Relaxed structures from a DFT study of GaEt3 adsorbed on bare TiN(111), ending in Ti

They can include metastable forms and reference structures, such as a clean host or a free molecule. Learned potentials proposed many of the starting structures, and made any amorphous part.

A slab (C6GaH15N36O12Ti48, net moment 8.4 μB), relaxed in r2SCAN+rVV10 with the first 48 atoms held:
118
Lattice="10.3475 0 0 -5.1737 8.9612 0 0 0 29" pbc="T T F"
O 1.725 0 5
O 6.898 0 5
O -0.862 1.494 5
O 4.311 1.494 5
O 1.725 2.987 5
O 6.898 2.987 5
O -0.862 4.481 5
O 4.311 4.481 5
O -3.449 5.974 5
O 1.725 5.974 5
O -0.862 7.468 5
O 4.311 7.468 5
Ti 3.449 0 5.95
Ti 8.623 0 5.95
Ti 0.862 1.494 5.95
Ti 6.036 1.494 5.95
Ti -1.725 2.987 5.95
Ti 3.449 2.987 5.95
Ti 0.862 4.481 5.95
Ti 6.036 4.481 5.95
Ti -1.725 5.974 5.95
Ti 3.449 5.974 5.95
Ti -4.311 7.468 5.95
Ti 0.862 7.468 5.95
N 0 0 7.17
N 5.174 0 7.17
N 2.587 1.494 7.17
N 7.761 1.494 7.17
N 0 2.987 7.17
N 5.174 2.987 7.17
N -2.587 4.481 7.17
N 2.587 4.481 7.17
N 0 5.974 7.17
N 5.174 5.974 7.17
N -2.587 7.468 7.17
N 2.587 7.468 7.17
Ti 1.725 0 8.389
Ti 6.898 0 8.389
Ti -0.862 1.494 8.389
Ti 4.311 1.494 8.389
Ti 1.725 2.987 8.389
Ti 6.898 2.987 8.389
Ti -0.862 4.481 8.389
Ti 4.311 4.481 8.389
Ti -3.449 5.974 8.389
Ti 1.725 5.974 8.389
Ti -0.862 7.468 8.389
Ti 4.311 7.468 8.389
N 3.453 0.008 9.631
N 8.623 0.006 9.626
N 0.868 1.497 9.626
N 6.035 1.5 9.633
N 3.455 2.99 9.634
N 8.62 2.99 9.63
N 0.868 4.483 9.625
N 6.035 4.48 9.634
N -1.726 5.975 9.625
N 3.454 5.973 9.631
N -4.311 7.467 9.626
N 0.863 7.474 9.625
Ti 0.001 0.002 10.858
Ti 5.184 0.007 10.873
Ti 2.588 1.505 10.874
Ti 7.752 1.49 10.874
Ti -0.002 2.987 10.857
Ti 5.175 2.989 10.898
Ti 2.588 4.471 10.873
Ti 7.752 4.487 10.873
Ti 0.001 5.976 10.854
Ti 5.183 5.97 10.874
Ti -2.585 7.471 10.858
Ti 2.589 7.466 10.857
N 1.727 0.007 12.073
N -0.861 1.497 12.072
N 4.315 1.502 12.105
N 1.716 2.991 12.083
N 6.897 2.99 12.104
N -0.862 4.485 12.066
N 4.317 4.482 12.104
N -3.442 5.987 12.084
N 1.728 5.977 12.067
N -0.858 7.473 12.068
N 4.316 7.471 12.071
N 1.733 8.957 12.084
Ti 8.639 0.003 13.196
Ti 0.855 1.5 13.197
Ti -1.703 2.998 13.2
Ti 0.855 4.499 13.192
Ti -1.706 5.992 13.192
Ti 3.446 5.996 13.2
Ti -4.304 7.489 13.197
Ti 0.869 7.461 13.192
Ti -1.725 8.958 13.2
Ti 6.042 1.492 13.274
Ti 3.445 3 13.274
Ti 6.047 4.492 13.274
H 6.618 0.655 15.094
H 2.431 2.93 15.094
H 6.492 5.408 15.092
Ga 5.178 2.994 15.333
C 6.111 1.281 15.891
C 3.228 3.047 15.892
C 6.198 4.657 15.89
H 4.321 0.053 16.141
H 8.155 3.718 16.144
H 3.068 5.211 16.151
H 6.978 1.605 16.475
H 3.071 2.133 16.471
H 5.485 5.249 16.471
C 5.227 0.33 16.692
C 2.852 4.287 16.698
C 7.461 4.364 16.694
H 1.785 4.309 16.943
H -2.335 5.278 16.941
H 0.571 8.357 16.935
H 4.908 0.79 17.63
H 7.218 3.856 17.63
H 3.412 4.327 17.636

A slab (C6GaH15N36O12Ti48, net moment 8.4 μB), relaxed in r2SCAN+rVV10 with the first 48 atoms held:
118
Lattice="10.3475 0 0 -5.1737 8.9612 0 0 0 29" pbc="T T F"
O 1.725 0 5
O 6.898 0 5
O -0.862 1.494 5
O 4.311 1.494 5
O 1.725 2.987 5
O 6.898 2.987 5
O -0.862 4.481 5
O 4.311 4.481 5
O -3.449 5.974 5
O 1.725 5.974 5
O -0.862 7.468 5
O 4.311 7.468 5
Ti 3.449 0 5.95
Ti 8.623 0 5.95
Ti 0.862 1.494 5.95
Ti 6.036 1.494 5.95
Ti -1.725 2.987 5.95
Ti 3.449 2.987 5.95
Ti 0.862 4.481 5.95
Ti 6.036 4.481 5.95
Ti -1.725 5.974 5.95
Ti 3.449 5.974 5.95
Ti -4.311 7.468 5.95
Ti 0.862 7.468 5.95
N 0 0 7.17
N 5.174 0 7.17
N 2.587 1.494 7.17
N 7.761 1.494 7.17
N 0 2.987 7.17
N 5.174 2.987 7.17
N -2.587 4.481 7.17
N 2.587 4.481 7.17
N 0 5.974 7.17
N 5.174 5.974 7.17
N -2.587 7.468 7.17
N 2.587 7.468 7.17
Ti 1.725 0 8.389
Ti 6.898 0 8.389
Ti -0.862 1.494 8.389
Ti 4.311 1.494 8.389
Ti 1.725 2.987 8.389
Ti 6.898 2.987 8.389
Ti -0.862 4.481 8.389
Ti 4.311 4.481 8.389
Ti -3.449 5.974 8.389
Ti 1.725 5.974 8.389
Ti -0.862 7.468 8.389
Ti 4.311 7.468 8.389
N 3.448 0.006 9.625
N 8.627 0.008 9.631
N 0.862 1.5 9.633
N 6.041 1.498 9.625
N -1.719 2.99 9.633
N 3.446 2.99 9.63
N 0.862 4.48 9.633
N 6.041 4.484 9.626
N -1.72 5.973 9.631
N 3.448 5.975 9.626
N -4.311 7.474 9.626
N 0.863 7.467 9.625
Ti 0.009 0.007 10.874
Ti 5.174 0.002 10.854
Ti 2.578 1.49 10.873
Ti 7.762 1.506 10.873
Ti 0.001 2.989 10.898
Ti 5.171 2.988 10.857
Ti 2.578 4.487 10.875
Ti 7.762 4.471 10.875
Ti 0.01 5.97 10.873
Ti 5.175 5.976 10.858
Ti -2.586 7.465 10.857
Ti 2.589 7.471 10.858
N 6.901 0.006 12.067
N -0.856 1.501 12.104
N 4.312 1.498 12.067
N 1.723 2.993 12.104
N 6.89 2.993 12.083
N -0.859 4.481 12.104
N 4.312 4.486 12.071
N -3.446 5.977 12.072
N 1.732 5.986 12.084
N -0.859 7.47 12.066
N 4.316 7.473 12.073
N -3.441 8.956 12.083
Ti 3.469 0.003 13.191
Ti 6.027 1.496 13.192
Ti 3.47 2.995 13.2
Ti 6.031 4.496 13.197
Ti -1.726 5.997 13.2
Ti 3.464 5.992 13.197
Ti -4.303 7.465 13.197
Ti 0.868 7.493 13.192
Ti 3.447 8.959 13.201
Ti 0.877 1.496 13.273
Ti 8.619 2.991 13.273
Ti 0.865 4.496 13.273
H 1.346 0.596 15.091
H 7.606 3.042 15.093
H 1.413 5.353 15.09
Ga 0.005 2.994 15.334
C 1.053 1.348 15.889
C 8.404 2.913 15.89
C 0.908 4.724 15.887
H 8.286 0.741 16.108
H 2.99 2.337 16.111
H -0.914 5.91 16.111
H 0.36 0.748 16.485
H -2.113 3.812 16.489
H 1.775 4.422 16.483
C 2.324 1.668 16.669
C 8.041 1.652 16.668
C -0.003 5.665 16.669
H 2.903 0.768 16.899
H 6.971 1.603 16.897
H 0.489 6.615 16.902
H 8.589 1.605 17.612
H 2.087 2.166 17.613
H -0.316 5.21 17.612

A slab (C6GaH15N36O12Ti48, net moment 6 μB), relaxed in r2SCAN+rVV10 with the first 48 atoms held:
118
Lattice="10.3475 0 0 -5.1737 8.9612 0 0 0 29" pbc="T T F"
O 1.725 0 5
O 6.898 0 5
O -0.862 1.494 5
O 4.311 1.494 5
O 1.725 2.987 5
O 6.898 2.987 5
O -0.862 4.481 5
O 4.311 4.481 5
O -3.449 5.974 5
O 1.725 5.974 5
O -0.862 7.468 5
O 4.311 7.468 5
Ti 3.449 0 5.95
Ti 8.623 0 5.95
Ti 0.862 1.494 5.95
Ti 6.036 1.494 5.95
Ti -1.725 2.987 5.95
Ti 3.449 2.987 5.95
Ti 0.862 4.481 5.95
Ti 6.036 4.481 5.95
Ti -1.725 5.974 5.95
Ti 3.449 5.974 5.95
Ti -4.311 7.468 5.95
Ti 0.862 7.468 5.95
N 0 0 7.17
N 5.174 0 7.17
N 2.587 1.494 7.17
N 7.761 1.494 7.17
N 0 2.987 7.17
N 5.174 2.987 7.17
N -2.587 4.481 7.17
N 2.587 4.481 7.17
N 0 5.974 7.17
N 5.174 5.974 7.17
N -2.587 7.468 7.17
N 2.587 7.468 7.17
Ti 1.725 0 8.389
Ti 6.898 0 8.389
Ti -0.862 1.494 8.389
Ti 4.311 1.494 8.389
Ti 1.725 2.987 8.389
Ti 6.898 2.987 8.389
Ti -0.862 4.481 8.389
Ti 4.311 4.481 8.389
Ti -3.449 5.974 8.389
Ti 1.725 5.974 8.389
Ti -0.862 7.468 8.389
Ti 4.311 7.468 8.389
N 3.45 0.002 9.626
N 8.629 0.003 9.629
N 0.861 1.499 9.624
N 6.038 1.496 9.626
N -1.724 2.993 9.632
N 3.452 2.991 9.626
N 0.862 4.486 9.629
N 6.041 4.482 9.632
N -1.728 5.974 9.633
N 3.455 5.977 9.629
N -4.31 7.467 9.632
N 0.862 7.469 9.624
Ti 2.584 1.494 10.86
Ti 7.767 1.49 10.864
Ti -0.002 2.992 10.865
Ti 5.178 2.993 10.863
Ti 2.581 4.485 10.861
Ti 7.749 4.48 10.894
Ti -0.005 5.977 10.878
Ti 5.189 5.968 10.882
Ti -2.586 7.475 10.853
Ti 2.582 7.466 10.853
Ti -5.166 8.959 10.875
Ti 0.001 8.957 10.86
N 1.733 0.011 12.079
N 6.908 0.002 12.081
N -0.858 1.495 12.083
N 4.318 1.502 12.058
N 1.724 2.994 12.079
N 6.908 2.984 12.097
N -0.863 4.483 12.088
N 4.309 4.483 12.084
N -3.445 5.968 12.128
N 1.71 5.983 12.079
N -0.864 7.477 12.076
N 4.31 7.474 12.075
Ti 3.47 0.041 13.169
Ti 8.64 0.006 13.219
Ti 0.868 1.502 13.206
Ti 6.043 1.487 13.184
Ti -1.698 2.992 13.213
Ti 3.438 2.987 13.19
Ti 0.864 4.498 13.218
Ti -1.699 5.991 13.22
Ti 3.465 5.997 13.174
Ti -4.306 7.468 13.22
Ti 0.866 7.486 13.21
Ti 5.989 4.433 13.317
H -2.651 7.487 14.425
H 5.627 3.116 14.752
H -2.503 5.884 15.267
Ga 5.222 6.075 15.344
C -3.105 6.825 15.274
C 5.827 3.955 15.549
H 7.986 3.709 15.859
H 4.922 3.792 16.148
C 7.039 3.616 16.405
C -2.773 7.605 16.546
H 2.382 6.429 16.636
H -1.714 7.873 16.598
H -3.363 8.521 16.595
H 6.991 2.601 16.809
H 2.939 4.828 17.09
C 4.492 6.365 17.164
H 7.096 4.306 17.254
C 3.049 5.893 17.316
H -3.014 7.005 17.426
H 4.569 7.437 17.367
H 5.143 5.857 17.883
H 2.677 6.047 18.334

A slab (C6GaH15N36O12Ti48), relaxed in r2SCAN+rVV10 with the first 48 atoms held:
118
Lattice="10.3475 0 0 -5.1737 8.9612 0 0 0 29" pbc="T T F"
O 1.725 0 5
O 6.898 0 5
O -0.862 1.494 5
O 4.311 1.494 5
O 1.725 2.987 5
O 6.898 2.987 5
O -0.862 4.481 5
O 4.311 4.481 5
O -3.449 5.974 5
O 1.725 5.974 5
O -0.862 7.468 5
O 4.311 7.468 5
Ti 3.449 0 5.95
Ti 8.623 0 5.95
Ti 0.862 1.494 5.95
Ti 6.036 1.494 5.95
Ti -1.725 2.987 5.95
Ti 3.449 2.987 5.95
Ti 0.862 4.481 5.95
Ti 6.036 4.481 5.95
Ti -1.725 5.974 5.95
Ti 3.449 5.974 5.95
Ti -4.311 7.468 5.95
Ti 0.862 7.468 5.95
N 0 0 7.17
N 5.174 0 7.17
N 2.587 1.494 7.17
N 7.761 1.494 7.17
N 0 2.987 7.17
N 5.174 2.987 7.17
N -2.587 4.481 7.17
N 2.587 4.481 7.17
N 0 5.974 7.17
N 5.174 5.974 7.17
N -2.587 7.468 7.17
N 2.587 7.468 7.17
Ti 1.725 0 8.389
Ti 6.898 0 8.389
Ti -0.862 1.494 8.389
Ti 4.311 1.494 8.389
Ti 1.725 2.987 8.389
Ti 6.898 2.987 8.389
Ti -0.862 4.481 8.389
Ti 4.311 4.481 8.389
Ti -3.449 5.974 8.389
Ti 1.725 5.974 8.389
Ti -0.862 7.468 8.389
Ti 4.311 7.468 8.389
N 8.629 0.009 9.625
N 0.866 1.505 9.626
N 6.037 1.49 9.624
N -1.722 2.989 9.626
N 3.439 2.993 9.628
N 0.865 4.493 9.626
N 6.028 4.481 9.621
N -1.716 5.966 9.627
N 3.449 5.984 9.628
N 0.873 7.463 9.63
N 6.034 7.467 9.625
N -1.722 8.957 9.622
Ti 0.018 0.013 10.848
Ti 7.771 1.502 10.85
Ti 7.738 4.467 10.841
Ti 5.175 5.97 10.849
Ti 0.005 8.938 10.837
Ti 2.598 1.482 10.854
Ti 0.008 3.013 10.852
Ti 5.157 2.971 10.853
Ti 2.585 4.502 10.857
Ti 0.014 5.993 10.87
Ti -2.596 7.447 10.857
Ti 2.595 7.506 10.861
N -0.836 1.526 12.031
N 4.29 1.484 12.033
N 6.882 5.948 12.043
N 1.731 0.015 12.073
N 1.732 2.992 12.094
N 6.882 2.99 12.063
N -0.875 4.482 12.076
N 4.291 4.484 12.064
N 1.736 5.968 12.058
N -0.81 7.454 12.103
N 4.327 7.507 12.088
N 1.743 8.944 12.114
Ti 3.472 0.001 13.11
Ti 6.018 1.486 13.117
Ti 6.048 4.515 13.176
Ti -1.734 5.962 13.166
Ti -4.309 7.471 13.165
Ti 8.669 0.12 13.301
Ti 0.807 1.478 13.279
Ti 8.595 2.963 13.283
Ti 3.42 3.072 13.25
Ti 3.441 6.014 13.284
Ti 0.96 7.33 13.344
Ti 0.827 4.42 13.372
H -5.087 8.823 14.148
H 7.543 1.535 14.17
H 7.719 4.512 14.18
H -0.171 5.968 14.157
H 5.223 6.008 14.172
H 2.711 7.644 14.178
C 2.685 4.469 14.639
C -0.045 2.98 14.712
C -0.72 1.778 14.832
C 1.946 5.633 14.835
Ga 4.309 1.026 15.28
H 3.036 3.839 15.478
H 0.263 3.537 15.604
H 9.359 1.325 15.784
H 1.705 6.048 15.813
H 5.662 3.347 16.886
H 6.713 1.95 17.009
C 4.593 1.469 17.183
C 5.793 2.392 17.4
H 3.674 1.923 17.567
H 4.721 0.527 17.725
H 5.953 2.605 18.462

A slab (C6GaH15N36O12Ti48, net moment 4.9 μB), relaxed in rev-vdW-DF2 with the first 48 atoms held:
118
Lattice="10.362 0 0 -5.181 8.9737 0 0 0 29.0406" pbc="T T F"
O 1.727 0 5.007
O 6.908 0 5.007
O -0.863 1.496 5.007
O 4.317 1.496 5.007
O 1.727 2.991 5.007
O 6.908 2.991 5.007
O -0.863 4.487 5.007
O 4.317 4.487 5.007
O -3.454 5.982 5.007
O 1.727 5.982 5.007
O -0.863 7.479 5.007
O 4.317 7.479 5.007
Ti 3.454 0 5.958
Ti 8.635 0 5.958
Ti 0.863 1.496 5.958
Ti 6.045 1.496 5.958
Ti -1.727 2.991 5.958
Ti 3.454 2.991 5.958
Ti 0.863 4.487 5.958
Ti 6.045 4.487 5.958
Ti -1.727 5.982 5.958
Ti 3.454 5.982 5.958
Ti -4.317 7.479 5.958
Ti 0.863 7.479 5.958
N 0 0 7.18
N 5.181 0 7.18
N 2.591 1.496 7.18
N 7.772 1.496 7.18
N 0 2.991 7.18
N 5.181 2.991 7.18
N -2.591 4.487 7.18
N 2.591 4.487 7.18
N 0 5.982 7.18
N 5.181 5.982 7.18
N -2.591 7.479 7.18
N 2.591 7.479 7.18
Ti 1.727 0 8.401
Ti 6.908 0 8.401
Ti -0.863 1.496 8.401
Ti 4.317 1.496 8.401
Ti 1.727 2.991 8.401
Ti 6.908 2.991 8.401
Ti -0.863 4.487 8.401
Ti 4.317 4.487 8.401
Ti -3.454 5.982 8.401
Ti 1.727 5.982 8.401
Ti -0.863 7.479 8.401
Ti 4.317 7.479 8.401
N 3.458 0.007 9.641
N 8.635 0.006 9.636
N 0.868 1.498 9.637
N 6.044 1.502 9.642
N 3.46 2.993 9.642
N 8.632 2.994 9.64
N 0.868 4.489 9.635
N 6.043 4.485 9.642
N -1.729 5.982 9.636
N 3.457 5.981 9.64
N -4.318 7.477 9.637
N 0.864 7.484 9.636
Ti 0 0.002 10.871
Ti 5.19 0.009 10.885
Ti 2.592 1.507 10.887
Ti 7.763 1.492 10.887
Ti -0.003 2.991 10.868
Ti 5.181 2.992 10.906
Ti 2.592 4.478 10.885
Ti 7.762 4.493 10.885
Ti 0.001 5.984 10.866
Ti 5.19 5.979 10.886
Ti -2.59 7.481 10.87
Ti 2.593 7.477 10.868
N 1.73 0.003 12.098
N -0.863 1.501 12.098
N 4.319 1.501 12.128
N 1.718 2.995 12.114
N 6.908 2.993 12.125
N -0.863 4.489 12.092
N 4.32 4.49 12.125
N -3.449 5.994 12.114
N 1.73 5.986 12.092
N -0.863 7.483 12.092
N 4.319 7.48 12.098
N 1.735 8.97 12.114
Ti 8.651 0.003 13.204
Ti 0.858 1.497 13.205
Ti -1.702 3.001 13.203
Ti 0.856 4.507 13.197
Ti -1.709 5.994 13.199
Ti 3.444 6.007 13.202
Ti -4.314 7.496 13.206
Ti 0.864 7.471 13.198
Ti -1.732 8.961 13.203
Ti 6.045 1.502 13.278
Ti 3.459 3.002 13.277
Ti 6.049 4.488 13.274
H 6.644 0.651 15.058
H 2.416 2.909 15.051
H 6.49 5.438 15.052
Ga 5.183 3.001 15.328
C 6.145 1.278 15.878
C 3.208 3.022 15.874
C 6.187 4.7 15.876
H 4.371 0.019 16.158
H 8.162 3.796 16.178
H 3.001 5.185 16.165
H 7.026 1.614 16.448
H 3.058 2.087 16.437
H 5.451 5.3 16.435
C 5.284 0.32 16.701
C 2.806 4.241 16.703
C 7.441 4.44 16.711
H 1.73 4.233 16.952
H -2.39 5.375 16.96
H 0.645 8.366 16.953
H 4.967 0.79 17.646
H 3.369 4.276 17.648
H 7.184 3.938 17.657

A slab (C6GaH15N36O12Ti48, net moment 5.3 μB), relaxed in vdW-DF2 with the first 48 atoms held:
118
Lattice="10.6041 0 0 -5.3021 9.1834 0 0 0 29.7192" pbc="T T F"
O 1.768 0 5.124
O 7.069 0 5.124
O -0.883 1.531 5.124
O 4.418 1.531 5.124
O 1.768 3.061 5.124
O 7.069 3.061 5.124
O -0.883 4.592 5.124
O 4.418 4.592 5.124
O -3.535 6.122 5.124
O 1.768 6.122 5.124
O -0.883 7.653 5.124
O 4.418 7.653 5.124
Ti 3.534 0 6.098
Ti 8.837 0 6.098
Ti 0.883 1.531 6.098
Ti 6.186 1.531 6.098
Ti -1.768 3.061 6.098
Ti 3.534 3.061 6.098
Ti 0.883 4.592 6.098
Ti 6.186 4.592 6.098
Ti -1.768 6.122 6.098
Ti 3.534 6.122 6.098
Ti -4.418 7.653 6.098
Ti 0.883 7.653 6.098
N 0 0 7.348
N 5.302 0 7.348
N 2.651 1.531 7.348
N 7.953 1.531 7.348
N 0 3.061 7.348
N 5.302 3.061 7.348
N -2.651 4.592 7.348
N 2.651 4.592 7.348
N 0 6.122 7.348
N 5.302 6.122 7.348
N -2.651 7.653 7.348
N 2.651 7.653 7.348
Ti 1.768 0 8.597
Ti 7.069 0 8.597
Ti -0.883 1.531 8.597
Ti 4.418 1.531 8.597
Ti 1.768 3.061 8.597
Ti 7.069 3.061 8.597
Ti -0.883 4.592 8.597
Ti 4.418 4.592 8.597
Ti -3.535 6.122 8.597
Ti 1.768 6.122 8.597
Ti -0.883 7.653 8.597
Ti 4.418 7.653 8.597
N 3.538 0.007 9.862
N 8.836 0.006 9.858
N 0.889 1.533 9.858
N 6.184 1.538 9.867
N 3.541 3.063 9.867
N 8.833 3.063 9.862
N 0.889 4.593 9.857
N 6.183 4.589 9.867
N -1.77 6.122 9.857
N 3.538 6.12 9.862
N 0.884 7.659 9.857
N 6.186 7.651 9.858
Ti 0 0.001 11.118
Ti 5.314 0.009 11.138
Ti 2.652 1.545 11.139
Ti 7.942 1.525 11.139
Ti -0.002 3.06 11.117
Ti 2.652 4.578 11.138
Ti 7.941 4.599 11.138
Ti 0.001 6.123 11.114
Ti 5.314 6.116 11.139
Ti -2.651 7.655 11.118
Ti 2.653 7.651 11.116
Ti 5.302 3.062 11.173
N 1.77 0.004 12.374
N -0.884 1.534 12.375
N 4.421 1.537 12.414
N 1.759 3.064 12.399
N 7.067 3.063 12.412
N -0.884 4.594 12.37
N 4.423 4.591 12.412
N -3.53 6.133 12.399
N 1.77 6.124 12.371
N -0.882 7.657 12.37
N 4.421 7.653 12.375
N 1.775 9.179 12.399
Ti 8.856 -0.001 13.508
Ti 0.874 1.53 13.509
Ti -1.74 3.071 13.505
Ti 0.874 4.611 13.502
Ti -1.748 6.135 13.504
Ti 3.523 6.147 13.505
Ti 0.885 7.643 13.503
Ti -4.414 7.675 13.509
Ti -1.772 9.168 13.505
Ti 6.186 1.536 13.604
Ti 3.539 3.072 13.604
Ti 6.191 4.593 13.601
H 6.773 0.718 15.536
H 2.537 2.973 15.536
H 6.61 5.512 15.535
Ga 5.306 3.068 15.748
C 6.334 1.345 16.356
C 3.3 3.038 16.356
C 6.285 4.82 16.356
H 4.614 0.035 16.749
H 8.278 3.984 16.751
H 3.028 5.182 16.751
H 7.22 1.716 16.877
H 3.178 2.084 16.875
H 5.52 5.404 16.875
C 5.511 0.401 17.257
C 2.895 4.221 17.259
C 7.512 4.579 17.259
H 1.843 4.157 17.559
H -2.622 5.522 17.561
H 0.791 8.706 17.558
H 5.189 0.914 18.168
H 7.227 4.043 18.168
H 3.501 4.242 18.169

A slab (C6GaH15N36O12Ti48), relaxed in rev-vdW-DF2 with the first 48 atoms held:
118
Lattice="10.362 0 0 -5.181 8.9737 0 0 0 29.0406" pbc="T T F"
O 1.727 0 5.007
O 6.908 0 5.007
O -0.863 1.496 5.007
O 4.317 1.496 5.007
O 1.727 2.991 5.007
O 6.908 2.991 5.007
O -0.863 4.487 5.007
O 4.317 4.487 5.007
O -3.454 5.982 5.007
O 1.727 5.982 5.007
O -0.863 7.479 5.007
O 4.317 7.479 5.007
Ti 3.454 0 5.958
Ti 8.635 0 5.958
Ti 0.863 1.496 5.958
Ti 6.045 1.496 5.958
Ti -1.727 2.991 5.958
Ti 3.454 2.991 5.958
Ti 0.863 4.487 5.958
Ti 6.045 4.487 5.958
Ti -1.727 5.982 5.958
Ti 3.454 5.982 5.958
Ti -4.317 7.479 5.958
Ti 0.863 7.479 5.958
N 0 0 7.18
N 5.181 0 7.18
N 2.591 1.496 7.18
N 7.772 1.496 7.18
N 0 2.991 7.18
N 5.181 2.991 7.18
N -2.591 4.487 7.18
N 2.591 4.487 7.18
N 0 5.982 7.18
N 5.181 5.982 7.18
N -2.591 7.479 7.18
N 2.591 7.479 7.18
Ti 1.727 0 8.401
Ti 6.908 0 8.401
Ti -0.863 1.496 8.401
Ti 4.317 1.496 8.401
Ti 1.727 2.991 8.401
Ti 6.908 2.991 8.401
Ti -0.863 4.487 8.401
Ti 4.317 4.487 8.401
Ti -3.454 5.982 8.401
Ti 1.727 5.982 8.401
Ti -0.863 7.479 8.401
Ti 4.317 7.479 8.401
N 8.641 0.011 9.639
N 0.868 1.504 9.641
N 6.047 1.494 9.639
N -1.724 2.994 9.64
N 3.448 2.992 9.643
N 0.868 4.497 9.638
N 6.036 4.486 9.637
N -1.722 5.978 9.642
N 3.454 5.99 9.641
N 0.873 7.476 9.642
N 6.043 7.477 9.641
N -1.724 8.969 9.638
Ti 0.019 0.013 10.862
Ti 2.603 1.481 10.876
Ti 7.782 1.506 10.865
Ti 0.01 3.013 10.863
Ti 5.169 2.974 10.876
Ti 2.589 4.505 10.862
Ti 7.75 4.477 10.858
Ti 0.015 5.995 10.872
Ti 5.182 5.977 10.865
Ti -2.601 7.462 10.873
Ti 2.603 7.51 10.865
Ti 0.008 8.959 10.856
N -0.844 1.523 12.047
N 1.73 0.012 12.097
N 4.3 1.483 12.083
N 1.739 2.996 12.109
N 6.895 2.994 12.09
N -0.873 4.49 12.098
N 4.296 4.483 12.086
N 1.741 5.973 12.069
N 6.901 5.962 12.073
N -0.82 7.473 12.115
N 4.327 7.517 12.112
N 1.747 8.958 12.129
Ti 6.041 1.47 13.143
Ti -1.703 8.967 13.147
Ti 3.421 3.065 13.242
Ti 6.066 4.534 13.189
Ti -1.72 5.975 13.196
Ti 6.034 7.485 13.18
Ti 8.669 0.107 13.318
Ti 0.784 1.488 13.274
Ti 8.613 2.978 13.29
Ti 3.433 6.007 13.295
Ti 0.945 7.349 13.337
Ti 0.84 4.431 13.368
H 7.564 1.547 14.214
H 7.737 4.521 14.214
H -0.134 5.949 14.174
H 5.221 6.013 14.199
H 2.706 7.619 14.195
H -5.085 8.847 14.19
C 2.695 4.442 14.678
C -0.04 2.985 14.754
C -0.716 1.784 14.861
C 1.97 5.61 14.883
Ga 4.885 0.164 15.314
H 3.052 3.796 15.511
H 0.26 3.538 15.661
H 9.365 1.316 15.811
H 1.719 6.035 15.861
H 2.366 8.741 16.942
H 7.11 1.479 17.096
C 5.404 0.113 17.241
C 6.877 0.468 17.467
H -0.006 8.076 17.616
H 4.741 0.81 17.779
H 7.143 0.439 18.537

A slab (C6GaH15N36O12Ti48), relaxed in vdW-DF2 with the first 48 atoms held:
118
Lattice="10.6041 0 0 -5.3021 9.1834 0 0 0 29.7192" pbc="T T F"
O 1.768 0 5.124
O 7.069 0 5.124
O -0.883 1.531 5.124
O 4.418 1.531 5.124
O 1.768 3.061 5.124
O 7.069 3.061 5.124
O -0.883 4.592 5.124
O 4.418 4.592 5.124
O -3.535 6.122 5.124
O 1.768 6.122 5.124
O -0.883 7.653 5.124
O 4.418 7.653 5.124
Ti 3.534 0 6.098
Ti 8.837 0 6.098
Ti 0.883 1.531 6.098
Ti 6.186 1.531 6.098
Ti -1.768 3.061 6.098
Ti 3.534 3.061 6.098
Ti 0.883 4.592 6.098
Ti 6.186 4.592 6.098
Ti -1.768 6.122 6.098
Ti 3.534 6.122 6.098
Ti -4.418 7.653 6.098
Ti 0.883 7.653 6.098
N 0 0 7.348
N 5.302 0 7.348
N 2.651 1.531 7.348
N 7.953 1.531 7.348
N 0 3.061 7.348
N 5.302 3.061 7.348
N -2.651 4.592 7.348
N 2.651 4.592 7.348
N 0 6.122 7.348
N 5.302 6.122 7.348
N -2.651 7.653 7.348
N 2.651 7.653 7.348
Ti 1.768 0 8.597
Ti 7.069 0 8.597
Ti -0.883 1.531 8.597
Ti 4.418 1.531 8.597
Ti 1.768 3.061 8.597
Ti 7.069 3.061 8.597
Ti -0.883 4.592 8.597
Ti 4.418 4.592 8.597
Ti -3.535 6.122 8.597
Ti 1.768 6.122 8.597
Ti -0.883 7.653 8.597
Ti 4.418 7.653 8.597
N 8.844 0.012 9.861
N 0.886 1.542 9.866
N 6.189 1.529 9.86
N -1.762 3.065 9.864
N 3.525 3.065 9.867
N 0.887 4.601 9.864
N 6.178 4.591 9.858
N -1.761 6.116 9.865
N 3.534 6.131 9.863
N 0.894 7.648 9.865
N 6.182 7.652 9.863
N -1.766 9.18 9.86
Ti 0.023 0.016 11.115
Ti 2.663 1.52 11.131
Ti 7.969 1.546 11.118
Ti 5.284 3.04 11.124
Ti 0.011 3.088 11.129
Ti 2.647 4.621 11.119
Ti 7.93 4.582 11.106
Ti 0.015 6.139 11.131
Ti 5.301 6.117 11.115
Ti -2.666 7.629 11.119
Ti 2.665 7.691 11.117
Ti 0.01 9.165 11.097
N -0.861 1.562 12.333
N 7.06 6.098 12.35
N 1.769 0.016 12.389
N 4.404 1.518 12.354
N 1.778 3.066 12.402
N 7.052 3.061 12.368
N -0.894 4.593 12.383
N 4.396 4.587 12.365
N 1.783 6.121 12.352
N -0.839 7.645 12.397
N 4.426 7.686 12.387
N 1.781 9.174 12.403
Ti 6.175 1.509 13.447
Ti -1.743 9.178 13.429
Ti 6.205 4.634 13.49
Ti -1.763 6.111 13.499
Ti 6.17 7.655 13.482
Ti 8.859 0.095 13.608
Ti 0.787 1.52 13.611
Ti 8.811 3.042 13.622
Ti 3.503 3.141 13.551
Ti 3.511 6.146 13.624
Ti 0.964 7.526 13.643
Ti 0.86 4.532 13.709
H 7.741 1.562 14.48
H 7.91 4.626 14.504
H -0.149 6.11 14.467
H 5.349 6.15 14.489
H 2.75 7.823 14.492
H 5.383 9.032 14.471
C 2.786 4.515 15.03
C -0.032 3.09 15.118
C -0.69 1.889 15.239
C 2.07 5.681 15.242
Ga 4.717 0.23 15.707
H 3.14 3.884 15.865
H 0.259 3.651 16.013
H 9.623 1.426 16.177
H 1.819 6.102 16.213
H 2.15 8.98 17.333
H 7.137 1.53 17.36
C 5.339 0.304 17.654
C 6.852 0.576 17.813
H 4.75 1.081 18.149
H -0.239 8.533 18.114
H 7.142 0.611 18.868
